Relaxed structures from a DFT study of these cases:
- an inhibitor layer of methanesulfonic acid (bound by MeSO3H + NH2* → CH3SO3* + NH3) on amorphous Si3N4 with 4.3 NH2 and 4.3 NH per nm²
- a full inhibitor layer of methanesulfonic acid (bound by MeSO3H + NH2* → CH3SO3* + NH3) on amorphous Si3N4 with 4.3 NH2 and 4.3 NH per nm²

They can include metastable forms and reference structures, such as a clean host or a free molecule. Learned potentials proposed many of the starting structures, and made any amorphous part.

A slab (H28N46Si31), relaxed in r2SCAN+rVV10 with the first 39 atoms held:
105
Lattice="10.7284 0 0 0.5929 10.8538 0 0 0 27.5" pbc="T T F"
H 2.188 4.547 6
H 5.754 2.33 6.18
H 10.494 4.261 6.169
H 3.997 7.335 6.398
H 6.981 8.052 6.417
H 3.483 2.948 6.589
H 6.258 10.457 6.727
H 5.228 4.859 6.786
Si 1.007 4.577 6.898
H 1.956 8.568 7.009
H 10.335 1.802 7.178
N 3.734 6.919 7.282
Si 5.192 1.868 7.478
N 3.711 2.662 7.536
N 8.811 6.255 7.483
H 2.967 10.382 7.474
N 5.474 0.144 7.553
H 8.732 0.884 7.605
H 11.187 8.916 7.608
N 0.959 6.191 7.706
Si 7.428 7.49 7.714
N 8.138 0.096 7.828
Si 4.791 5.75 7.882
Si 2.231 7.385 7.867
N 10.335 8.554 8.019
N 1.193 3.546 8.275
Si 10.277 6.88 8.401
N 3.258 10.443 8.433
Si 10.619 2.415 8.501
N 6.178 6.616 8.522
Si 6.697 0.455 8.707
N 6.376 2.136 8.839
Si 2.889 3.427 8.774
Si 9.291 9.658 8.783
Si 8.696 4.95 8.914
N 7.897 8.588 8.904
N 9.094 3.269 8.985
N 3.942 4.813 9.137
N 2.371 7.853 9.543
Si 2.261 0.794 9.616
N 0.538 1.136 9.561
Si 3.485 9.261 9.629
Si 7.496 3.029 9.838
N 9.803 5.96 9.787
N 7.274 4.74 9.892
N 3.076 2.261 9.997
N 4.979 8.625 9.999
Si 6.638 8.917 10.039
Si 6.424 6.199 10.216
N 7.101 10.53 10.344
N 9.644 10.519 10.316
Si 3.916 5.099 10.822
N 3.425 10.558 10.807
Si 10.523 0.268 10.897
Si 1.962 7.07 11.101
N 7.038 7.588 11.097
N 5.012 6.284 11.249
N 2.291 5.347 11.267
Si 10.04 5.742 11.45
N 7.787 2.46 11.458
Si 8.423 10.338 11.511
Si 3.652 2.448 11.621
N 4.631 3.793 11.596
Si 4.698 7.945 11.615
N 0.963 9.683 11.613
N 10.531 4.113 11.831
N 11.108 7.056 11.76
N 3.033 7.995 12.141
N 4.74 1.269 12.238
N 10.478 1.356 12.268
Si 9.433 2.774 12.274
Si 4.378 10.705 12.262
Si 1.469 4.262 12.397
Si 10.635 8.577 12.424
N 8.957 8.863 12.377
Si 6.447 1.775 12.542
H 5.078 4.031 12.474
N 8.73 6.023 12.514
Si 7.919 7.507 12.542
N 2.223 2.693 12.581
N 5.263 9.277 12.585
Si 2.144 9.367 12.839
N 7.383 0.391 12.898
Si 1.268 1.396 13.225
H 8.585 5.32 13.231
N 2.944 10.831 13.316
H 5.766 9.12 13.452
H 7.847 10.672 13.72
N 6.192 2.846 13.849
N 9.002 3.203 13.906
N 0.859 8.813 13.878
N 1.614 4.976 13.957
N 7.029 7.632 14.032
H 1.281 5.923 14.068
H 6.89 3.49 14.185
H 6.365 6.893 14.231
H 8.549 2.451 14.414
H 5.337 2.821 14.378
H 9.847 3.429 14.422
H 0.969 8.14 14.622
H 1.357 4.399 14.746
N 0.777 1.817 14.833
H 7.614 7.763 14.847
H 10.713 1.274 15.156
H 1.526 1.688 15.504

A slab (C3H31N43O9S3Si31), relaxed in r2SCAN+rVV10 with the first 39 atoms held:
120
Lattice="10.7284 0 0 0.5929 10.8538 0 0 0 27.5" pbc="T T F"
H 2.188 4.547 6
H 5.754 2.33 6.18
H 10.494 4.261 6.169
H 3.997 7.335 6.398
H 6.981 8.052 6.417
H 3.483 2.948 6.589
H 6.258 10.457 6.727
H 5.228 4.859 6.786
Si 1.007 4.577 6.898
H 1.956 8.568 7.009
H 10.335 1.802 7.178
N 3.734 6.919 7.282
Si 5.192 1.868 7.478
N 3.711 2.662 7.536
N 8.811 6.255 7.483
H 2.967 10.382 7.474
N 5.474 0.144 7.553
H 8.732 0.884 7.605
H 11.187 8.916 7.608
N 0.959 6.191 7.706
Si 7.428 7.49 7.714
N 8.138 0.096 7.828
Si 4.791 5.75 7.882
Si 2.231 7.385 7.867
N 10.335 8.554 8.019
N 1.193 3.546 8.275
Si 10.277 6.88 8.401
N 3.258 10.443 8.433
Si 10.619 2.415 8.501
N 6.178 6.616 8.522
Si 6.697 0.455 8.707
N 6.376 2.136 8.839
Si 2.889 3.427 8.774
Si 9.291 9.658 8.783
Si 8.696 4.95 8.914
N 7.897 8.588 8.904
N 9.094 3.269 8.985
N 3.942 4.813 9.137
N 2.371 7.853 9.543
Si 2.261 0.795 9.615
N 0.538 1.135 9.555
Si 3.485 9.261 9.638
Si 7.497 3.03 9.845
N 9.801 5.958 9.788
N 7.274 4.742 9.89
N 3.07 2.266 10.004
N 4.981 8.639 10.032
Si 6.639 8.92 10.037
Si 6.42 6.197 10.209
N 7.1 10.532 10.349
N 9.639 10.512 10.313
Si 3.933 5.091 10.828
N 3.424 10.566 10.81
Si 10.517 0.261 10.884
Si 1.963 7.069 11.099
N 7.051 7.582 11.077
N 5.013 6.288 11.233
N 2.305 5.339 11.287
N 7.793 2.476 11.463
Si 10.039 5.755 11.452
Si 8.419 10.329 11.519
Si 3.675 2.444 11.619
N 4.652 3.788 11.601
Si 4.695 7.934 11.64
N 0.961 9.689 11.612
N 11.109 7.061 11.735
N 10.532 4.118 11.819
N 3.029 7.992 12.131
N 4.744 1.261 12.241
N 10.487 1.362 12.25
Si 9.425 2.775 12.288
Si 1.447 4.23 12.322
Si 4.383 10.701 12.262
Si 10.648 8.572 12.432
N 8.967 8.852 12.37
H 5.03 4.056 12.506
N 8.753 6.033 12.549
Si 7.943 7.501 12.491
Si 6.462 1.78 12.574
N 2.225 2.7 12.591
N 5.262 9.266 12.619
Si 2.138 9.349 12.835
N 7.361 0.365 12.885
Si 1.27 1.37 13.172
H 8.491 5.283 13.187
N 2.93 10.828 13.315
H 5.523 9.123 13.587
H 7.607 0.025 13.802
N 6.216 2.817 13.89
N 9.032 3.262 13.882
O 1.335 4.915 13.888
O 6.997 7.577 13.882
N 0.881 8.766 13.872
O 3.741 5.397 14.115
H 6.818 3.576 14.173
H 5.335 2.818 14.376
H 9.778 3.723 14.387
H 8.569 2.613 14.504
H 1.058 8.006 14.521
O 0.854 1.782 14.745
S 2.505 5.367 14.845
O 7.155 5.518 15.204
H 9.502 6.981 15.168
O 9.51 0.559 15.342
S 7.151 6.948 15.323
H 2.871 3.151 15.504
O 2.049 6.551 15.515
H 8.838 8.562 15.709
C 8.768 7.479 15.801
H 1.744 10.043 15.847
S 10.673 1.192 15.893
C 2.578 4.062 16.022
O 6.171 7.593 16.135
H 1.604 3.937 16.491
C 1.583 10.816 16.595
H 3.332 4.362 16.749
O 10.503 2.27 16.822
H 8.9 7.17 16.837
H 1.923 0.429 16.903
H 1.051 10.415 17.456
